Relaxed structures from a DFT study of benzene adsorbed on bare anatase TiO2(101)

They can include metastable forms and reference structures, such as a clean host or a free molecule. Learned potentials proposed many of the starting structures, and made any amorphous part.

A slab (C6H6O96Ti48), relaxed in r2SCAN+rVV10 with the first 36 atoms held:
156
Lattice="11.3252 0 0 0 10.2475 0 0 0 34" pbc="T T F"
O 3.773 1.525 5
O 7.548 1.525 5
O 11.323 1.525 5
O 1.885 6.649 5
O 5.661 6.649 5
O 9.436 6.649 5
O 1.886 3.627 5.66
O 5.661 3.627 5.66
O 9.436 3.627 5.66
O 3.773 8.751 5.66
O 7.548 8.751 5.66
O 11.323 8.751 5.66
Ti 3.774 3.12 5.878
Ti 7.549 3.12 5.878
Ti 11.324 3.12 5.878
Ti 1.886 8.243 5.878
Ti 5.661 8.243 5.878
Ti 9.436 8.243 5.878
Ti 3.773 0.345 6.408
Ti 7.548 0.345 6.408
Ti 11.323 0.345 6.408
O 3.773 5.083 6.402
O 7.548 5.083 6.402
O 11.323 5.083 6.402
Ti 1.885 5.469 6.408
Ti 5.66 5.469 6.408
Ti 9.435 5.469 6.408
O 1.886 10.207 6.402
O 5.661 10.207 6.402
O 9.436 10.207 6.402
O 3.773 2.171 7.378
O 7.549 2.171 7.378
O 11.324 2.171 7.378
O 1.886 7.295 7.378
O 5.661 7.295 7.378
O 9.436 7.295 7.378
O 7.548 10.164 8.45
O 1.886 5.037 8.455
O 5.66 5.039 8.451
O 9.436 5.039 8.451
O 3.774 10.164 8.451
O 11.324 10.164 8.451
Ti -0.001 1.669 9.321
Ti 3.773 1.669 9.321
Ti 7.549 1.67 9.321
Ti 1.886 6.786 9.322
Ti 5.661 6.792 9.322
Ti 9.436 6.792 9.322
O 1.886 2.068 9.372
O 5.661 2.07 9.37
O 9.436 2.069 9.371
O -0.001 7.191 9.371
O 3.773 7.191 9.371
O 7.549 7.192 9.369
O -0.001 3.564 9.946
O 3.773 3.564 9.946
O 7.549 3.564 9.946
O 1.886 8.687 9.94
O 5.661 8.688 9.941
O 9.437 8.688 9.941
Ti 1.886 3.948 10.001
Ti 5.661 3.951 9.991
Ti 9.436 3.951 9.991
Ti 0 9.072 9.989
Ti 3.772 9.072 9.989
Ti 7.549 9.073 9.988
O 0.001 0.608 10.845
O 3.772 0.609 10.845
O 7.549 0.607 10.842
O 1.886 5.727 10.848
O 5.662 5.732 10.844
O 9.435 5.732 10.844
O 1.886 3.517 11.975
O 5.656 3.527 11.96
O 9.441 3.527 11.96
O 0 8.65 11.956
O 3.773 8.65 11.955
O 7.549 8.649 11.957
Ti 0.001 0.188 12.809
Ti 3.772 0.188 12.809
Ti 7.549 0.185 12.81
Ti 1.886 5.296 12.817
Ti 5.662 5.308 12.815
Ti 9.436 5.308 12.815
O 1.886 0.572 12.869
O 5.66 0.573 12.86
O 9.438 0.573 12.86
O 0 5.691 12.86
O 3.773 5.691 12.86
O 7.549 5.694 12.86
O 7.549 2.068 13.421
O 1.886 7.187 13.431
O 5.661 7.189 13.432
O 9.437 7.189 13.433
O -0.001 2.061 13.453
O 3.773 2.061 13.453
Ti 1.886 2.462 13.519
Ti 5.662 2.467 13.483
Ti 9.436 2.467 13.483
Ti 0.001 7.585 13.476
Ti 3.771 7.585 13.475
Ti 7.549 7.591 13.481
O -0.001 9.338 14.345
O 3.774 9.338 14.345
O 7.549 9.343 14.347
O 1.886 4.22 14.363
O 5.66 4.223 14.353
O 9.438 4.223 14.353
O 5.689 1.978 15.425
O 9.41 1.977 15.426
O 0.001 7.09 15.424
O 3.772 7.09 15.423
O 7.549 7.09 15.43
O 1.886 1.968 15.473
Ti 1.887 3.79 16.409
Ti 5.659 3.8 16.398
Ti 9.44 3.8 16.398
O -0.001 4.191 16.398
O 3.774 4.191 16.397
O 7.549 4.189 16.4
Ti 0 8.931 16.369
Ti 3.773 8.931 16.368
Ti 7.549 8.915 16.394
O 1.886 9.317 16.392
O 5.667 9.307 16.38
O 9.432 9.307 16.38
Ti 5.669 1.02 16.917
Ti 9.429 1.02 16.917
Ti 7.549 6.143 16.931
Ti 0.003 6.153 16.929
Ti 3.771 6.153 16.929
Ti 1.887 1.019 17.002
O 3.79 0.526 17.1
O 11.309 0.526 17.102
O 7.549 0.507 17.166
O 1.887 5.649 17.162
O 5.66 5.643 17.159
O 9.438 5.643 17.159
O 1.888 2.642 17.832
O 5.655 2.616 17.804
O 9.443 2.616 17.804
O 7.549 7.743 17.807
O 0.001 7.759 17.796
O 3.773 7.76 17.796
H 1.883 8.957 19.237
C 1.892 9.93 19.717
H 4.032 10.03 19.811
H 11.079 10.066 19.821
C 0.692 0.306 20.06
C 3.103 0.286 20.055
C 0.703 1.532 20.712
C 3.115 1.513 20.706
H 4.058 1.986 20.954
H 11.095 2.021 20.965
C 1.915 2.136 21.029
H 1.924 3.097 21.529

A slab (C6H6O96Ti48), relaxed in r2SCAN+rVV10 with the first 36 atoms held:
156
Lattice="11.3252 0 0 0 10.2475 0 0 0 34" pbc="T T F"
O 3.773 1.525 5
O 7.548 1.525 5
O 11.323 1.525 5
O 1.885 6.649 5
O 5.661 6.649 5
O 9.436 6.649 5
O 1.886 3.627 5.66
O 5.661 3.627 5.66
O 9.436 3.627 5.66
O 3.773 8.751 5.66
O 7.548 8.751 5.66
O 11.323 8.751 5.66
Ti 3.774 3.12 5.878
Ti 7.549 3.12 5.878
Ti 11.324 3.12 5.878
Ti 1.886 8.243 5.878
Ti 5.661 8.243 5.878
Ti 9.436 8.243 5.878
Ti 3.773 0.345 6.408
Ti 7.548 0.345 6.408
Ti 11.323 0.345 6.408
O 3.773 5.083 6.402
O 7.548 5.083 6.402
O 11.323 5.083 6.402
Ti 1.885 5.469 6.408
Ti 5.66 5.469 6.408
Ti 9.435 5.469 6.408
O 1.886 10.207 6.402
O 5.661 10.207 6.402
O 9.436 10.207 6.402
O 3.773 2.171 7.378
O 7.549 2.171 7.378
O 11.324 2.171 7.378
O 1.886 7.295 7.378
O 5.661 7.295 7.378
O 9.436 7.295 7.378
O 7.549 10.164 8.45
O 1.886 5.038 8.454
O 5.66 5.039 8.451
O 9.437 5.039 8.451
O 3.774 10.165 8.451
O 11.324 10.165 8.451
Ti -0.001 1.67 9.321
Ti 3.773 1.67 9.321
Ti 7.549 1.67 9.321
Ti 1.886 6.787 9.322
Ti 5.661 6.793 9.322
Ti 9.436 6.793 9.322
O 1.886 2.069 9.372
O 5.661 2.07 9.37
O 9.436 2.07 9.371
O 0 7.191 9.371
O 3.773 7.191 9.371
O 7.549 7.192 9.369
O -0.001 3.564 9.946
O 3.773 3.564 9.946
O 7.549 3.565 9.946
O 1.886 8.688 9.94
O 5.661 8.688 9.941
O 9.437 8.688 9.941
Ti 1.886 3.948 10.001
Ti 5.661 3.951 9.991
Ti 9.437 3.951 9.991
Ti 0 9.073 9.989
Ti 3.772 9.073 9.989
Ti 7.549 9.074 9.988
O 0.001 0.609 10.845
O 3.772 0.609 10.845
O 7.549 0.607 10.842
O 1.886 5.728 10.847
O 5.662 5.732 10.844
O 9.436 5.732 10.844
O 1.887 3.518 11.974
O 5.656 3.528 11.96
O 9.441 3.528 11.96
O 0 8.65 11.956
O 3.773 8.651 11.955
O 7.549 8.65 11.957
Ti 0.001 0.189 12.809
Ti 3.772 0.189 12.809
Ti 7.549 0.186 12.81
Ti 1.887 5.298 12.816
Ti 5.662 5.309 12.815
Ti 9.436 5.309 12.815
O 1.887 0.573 12.868
O 5.66 0.574 12.86
O 9.438 0.573 12.86
O 0 5.692 12.86
O 3.773 5.692 12.859
O 7.549 5.695 12.86
O 7.549 2.07 13.421
O 1.887 7.188 13.431
O 5.662 7.19 13.432
O 9.437 7.19 13.433
O -0.001 2.063 13.451
O 3.774 2.062 13.454
Ti 1.886 2.463 13.519
Ti 5.662 2.468 13.482
Ti 9.436 2.468 13.483
Ti 0.002 7.586 13.476
Ti 3.772 7.586 13.475
Ti 7.549 7.592 13.481
O 0 9.34 14.345
O 3.774 9.34 14.344
O 7.549 9.345 14.347
O 1.887 4.222 14.361
O 5.661 4.225 14.353
O 9.438 4.224 14.353
O 5.691 1.98 15.425
O 9.412 1.978 15.425
O 0.002 7.091 15.424
O 3.773 7.092 15.423
O 7.549 7.091 15.43
O 1.882 1.969 15.472
Ti 1.888 3.793 16.407
Ti 5.659 3.802 16.398
Ti 9.441 3.802 16.398
O 0 4.193 16.398
O 3.775 4.194 16.395
O 7.55 4.191 16.4
Ti 0.001 8.932 16.37
Ti 3.772 8.934 16.367
Ti 7.55 8.916 16.394
O 1.886 9.319 16.393
O 5.667 9.309 16.381
O 9.432 9.309 16.379
Ti 5.67 1.022 16.916
Ti 9.429 1.021 16.917
Ti 7.55 6.144 16.931
Ti 0.003 6.154 16.929
Ti 3.772 6.156 16.93
Ti 1.887 1.022 17.002
O 3.79 0.53 17.093
O 11.309 0.526 17.107
O 7.55 0.509 17.166
O 5.661 5.645 17.159
O 9.439 5.644 17.159
O 1.887 5.651 17.161
O 1.893 2.646 17.83
O 5.655 2.618 17.803
O 9.444 2.618 17.804
O 7.55 7.745 17.807
O 0.001 7.76 17.797
O 3.772 7.763 17.796
H 1.798 9.005 19.252
C 1.875 9.98 19.72
H 4.019 9.949 19.772
H 11.077 0.003 19.866
C 3.128 0.264 20.029
C 0.723 0.431 20.082
C 3.228 1.494 20.667
C 0.822 1.66 20.723
H 4.202 1.911 20.892
C 2.075 2.191 21.009
H 11.251 2.205 20.989
H 2.152 3.155 21.498

A slab (C6H6O96Ti48), relaxed in r2SCAN+rVV10 with the first 36 atoms held:
156
Lattice="11.3252 0 0 0 10.2475 0 0 0 34" pbc="T T F"
O 3.773 1.525 5
O 7.548 1.525 5
O 11.323 1.525 5
O 1.885 6.649 5
O 5.661 6.649 5
O 9.436 6.649 5
O 1.886 3.627 5.66
O 5.661 3.627 5.66
O 9.436 3.627 5.66
O 3.773 8.751 5.66
O 7.548 8.751 5.66
O 11.323 8.751 5.66
Ti 3.774 3.12 5.878
Ti 7.549 3.12 5.878
Ti 11.324 3.12 5.878
Ti 1.886 8.243 5.878
Ti 5.661 8.243 5.878
Ti 9.436 8.243 5.878
Ti 3.773 0.345 6.408
Ti 7.548 0.345 6.408
Ti 11.323 0.345 6.408
O 3.773 5.083 6.402
O 7.548 5.083 6.402
O 11.323 5.083 6.402
Ti 1.885 5.469 6.408
Ti 5.66 5.469 6.408
Ti 9.435 5.469 6.408
O 1.886 10.207 6.402
O 5.661 10.207 6.402
O 9.436 10.207 6.402
O 3.773 2.171 7.378
O 7.549 2.171 7.378
O 11.324 2.171 7.378
O 1.886 7.295 7.378
O 5.661 7.295 7.378
O 9.436 7.295 7.378
O 1.885 5.041 8.45
O 5.66 5.04 8.451
O 9.434 5.04 8.451
O 3.773 10.163 8.452
O 7.548 10.163 8.452
O 11.323 10.163 8.452
Ti 3.773 1.667 9.321
Ti 7.547 1.669 9.322
Ti 11.322 1.667 9.32
Ti 1.885 6.794 9.321
Ti 5.66 6.792 9.322
Ti 9.434 6.792 9.322
O 1.885 2.068 9.372
O 5.66 2.068 9.371
O 9.435 2.068 9.372
O 3.773 7.193 9.369
O 7.547 7.193 9.37
O 11.322 7.193 9.369
O 3.773 3.564 9.941
O 7.547 3.564 9.942
O 11.322 3.564 9.941
O 1.885 8.688 9.944
O 5.66 8.688 9.945
O 9.435 8.688 9.945
Ti 1.885 3.95 9.988
Ti 5.66 3.951 9.991
Ti 9.435 3.951 9.991
Ti 3.773 9.072 9.993
Ti 7.547 9.074 9.991
Ti 11.322 9.071 9.993
O 3.774 0.606 10.844
O 7.547 0.608 10.845
O 11.319 0.605 10.844
O 1.885 5.734 10.843
O 5.659 5.732 10.845
O 9.434 5.732 10.845
O 1.884 3.53 11.952
O 5.661 3.528 11.961
O 9.432 3.528 11.961
O 3.77 8.646 11.964
O 7.547 8.649 11.961
O 11.323 8.644 11.963
Ti 3.773 0.182 12.81
Ti 7.545 0.185 12.814
Ti 11.318 0.181 12.807
Ti 1.884 5.314 12.809
Ti 5.659 5.31 12.815
Ti 9.433 5.311 12.815
O 1.883 0.569 12.855
O 5.659 0.571 12.863
O 9.433 0.57 12.864
O 3.771 5.698 12.86
O 7.546 5.697 12.862
O 11.322 5.698 12.859
O 3.772 2.066 13.427
O 7.546 2.067 13.434
O 11.319 2.066 13.426
O 5.659 7.19 13.44
O 9.433 7.189 13.443
Ti 1.883 2.461 13.468
Ti 5.658 2.468 13.485
Ti 9.434 2.468 13.484
O 1.884 7.187 13.451
Ti 3.772 7.588 13.495
Ti 7.546 7.592 13.487
Ti 11.321 7.585 13.498
O 1.883 4.22 14.343
O 11.32 9.344 14.35
O 5.655 4.223 14.353
O 9.437 4.223 14.353
O 3.771 9.345 14.352
O 7.543 9.345 14.352
O 1.883 1.972 15.403
O 5.66 1.975 15.432
O 9.429 1.978 15.431
O 3.785 7.091 15.446
O 7.543 7.095 15.437
O 11.31 7.086 15.447
Ti 1.881 3.81 16.368
Ti 5.655 3.807 16.4
Ti 9.437 3.81 16.399
O 3.77 4.197 16.395
O 7.545 4.194 16.389
O 11.319 4.199 16.396
Ti 3.774 8.926 16.389
Ti 7.544 8.926 16.396
Ti 11.312 8.93 16.378
O 1.882 9.306 16.384
O 5.661 9.321 16.387
O 9.425 9.327 16.378
Ti 1.882 1.018 16.897
Ti 5.658 1.027 16.929
Ti 9.43 1.029 16.928
Ti 7.544 6.148 16.938
Ti 3.767 6.154 16.962
Ti 11.324 6.158 16.975
O 3.769 0.522 17.146
O 11.319 0.525 17.141
O 1.883 5.665 17.105
O 7.544 0.523 17.163
O 5.661 5.64 17.18
O 9.427 5.641 17.178
O 1.883 2.611 17.768
O 5.651 2.627 17.809
O 9.441 2.63 17.809
O 3.787 7.771 17.81
O 7.547 7.753 17.809
O 11.287 7.786 17.801
H 0.473 3.443 19.837
H 2.943 3.432 19.983
C 1.009 4.368 20.009
C 2.4 4.362 20.091
C 0.313 5.565 20.129
H 10.553 5.569 20.087
C 3.088 5.554 20.284
C 1.005 6.759 20.341
H 4.172 5.549 20.353
C 2.389 6.754 20.412
H 0.46 7.689 20.426
H 2.93 7.681 20.552

A slab (C6H6O96Ti48), relaxed in r2SCAN+rVV10 with the first 36 atoms held:
156
Lattice="11.3252 0 0 0 10.2475 0 0 0 34" pbc="T T F"
O 3.773 1.525 5
O 7.548 1.525 5
O 11.323 1.525 5
O 1.885 6.649 5
O 5.661 6.649 5
O 9.436 6.649 5
O 1.886 3.627 5.66
O 5.661 3.627 5.66
O 9.436 3.627 5.66
O 3.773 8.751 5.66
O 7.548 8.751 5.66
O 11.323 8.751 5.66
Ti 3.774 3.12 5.878
Ti 7.549 3.12 5.878
Ti 11.324 3.12 5.878
Ti 1.886 8.243 5.878
Ti 5.661 8.243 5.878
Ti 9.436 8.243 5.878
Ti 3.773 0.345 6.408
Ti 7.548 0.345 6.408
Ti 11.323 0.345 6.408
O 3.773 5.083 6.402
O 7.548 5.083 6.402
O 11.323 5.083 6.402
Ti 1.885 5.469 6.408
Ti 5.66 5.469 6.408
Ti 9.435 5.469 6.408
O 1.886 10.207 6.402
O 5.661 10.207 6.402
O 9.436 10.207 6.402
O 3.773 2.171 7.378
O 7.549 2.171 7.378
O 11.324 2.171 7.378
O 1.886 7.295 7.378
O 5.661 7.295 7.378
O 9.436 7.295 7.378
O 9.436 5.041 8.45
O 1.886 5.04 8.451
O 5.66 5.04 8.451
O 3.774 10.163 8.452
O 7.548 10.163 8.452
O 11.323 10.163 8.452
Ti -0.001 1.667 9.32
Ti 3.774 1.669 9.322
Ti 7.548 1.667 9.32
Ti 1.887 6.792 9.322
Ti 5.661 6.792 9.322
Ti 9.436 6.793 9.321
O 1.886 2.068 9.372
O 5.661 2.068 9.371
O 9.436 2.067 9.372
O 3.774 7.193 9.37
O 7.548 7.193 9.369
O 11.324 7.193 9.37
O -0.001 3.564 9.941
O 3.773 3.564 9.942
O 7.548 3.564 9.941
O 1.886 8.687 9.945
O 5.661 8.687 9.945
O 9.436 8.688 9.945
Ti 9.436 3.95 9.988
Ti 1.886 3.951 9.991
Ti 5.661 3.951 9.991
Ti 3.773 9.074 9.992
Ti 7.548 9.072 9.993
Ti 11.324 9.071 9.993
O 0.001 0.605 10.845
O 3.774 0.607 10.845
O 7.546 0.606 10.845
O 1.886 5.732 10.845
O 5.661 5.732 10.845
O 9.436 5.734 10.843
O 1.888 3.528 11.961
O 5.659 3.528 11.961
O 9.436 3.53 11.953
O 3.773 8.649 11.962
O 7.55 8.645 11.964
O 11.323 8.644 11.964
Ti 0.002 0.18 12.808
Ti 3.774 0.185 12.814
Ti 7.546 0.181 12.809
Ti 1.887 5.31 12.815
Ti 5.661 5.31 12.815
Ti 9.436 5.313 12.81
O 1.887 0.57 12.864
O 5.661 0.57 12.864
O 9.436 0.568 12.856
O 3.774 5.696 12.862
O 7.549 5.697 12.86
O 11.323 5.698 12.859
O 0 2.065 13.427
O 3.774 2.066 13.434
O 7.547 2.065 13.427
O 1.887 7.189 13.443
O 5.661 7.189 13.441
Ti 1.886 2.468 13.485
Ti 5.662 2.468 13.485
Ti 9.437 2.461 13.468
O 9.436 7.187 13.451
Ti -0.001 7.586 13.497
Ti 3.774 7.591 13.488
Ti 7.548 7.587 13.496
O 9.436 4.219 14.344
O 1.883 4.223 14.354
O 5.664 4.223 14.354
O 0 9.343 14.351
O 3.775 9.344 14.352
O 7.548 9.344 14.352
O 1.89 1.976 15.432
O 5.659 1.976 15.432
O 9.436 1.971 15.403
O 0.01 7.087 15.447
O 3.775 7.094 15.437
O 7.535 7.089 15.447
Ti 1.882 3.808 16.4
Ti 5.664 3.807 16.401
Ti 9.437 3.809 16.368
O -0.001 4.197 16.396
O 3.774 4.194 16.389
O 7.548 4.197 16.396
Ti 0.006 8.928 16.382
Ti 3.774 8.925 16.397
Ti 7.544 8.926 16.387
O 1.893 9.324 16.381
O 5.657 9.322 16.384
O 9.436 9.305 16.385
Ti 1.888 1.028 16.929
Ti 5.66 1.027 16.929
Ti 9.436 1.016 16.897
Ti 3.774 6.147 16.938
Ti 7.552 6.154 16.966
Ti 11.32 6.156 16.971
O 0 0.523 17.142
O 7.549 0.522 17.145
O 9.436 5.664 17.106
O 3.774 0.523 17.163
O 1.89 5.64 17.18
O 5.657 5.639 17.18
O 1.879 2.628 17.809
O 5.668 2.627 17.81
O 9.437 2.61 17.769
O 0.028 7.78 17.805
O 3.773 7.753 17.81
O 7.526 7.774 17.808
H 10.743 3.453 19.903
H 8.27 3.403 19.954
C 10.186 4.371 20.046
C 8.794 4.342 20.075
C 8.079 5.524 20.235
H 0.618 5.604 20.172
C 10.858 5.581 20.179
H 6.994 5.5 20.269
C 8.754 6.736 20.38
C 10.139 6.765 20.353
H 10.666 7.705 20.447
H 8.193 7.654 20.496
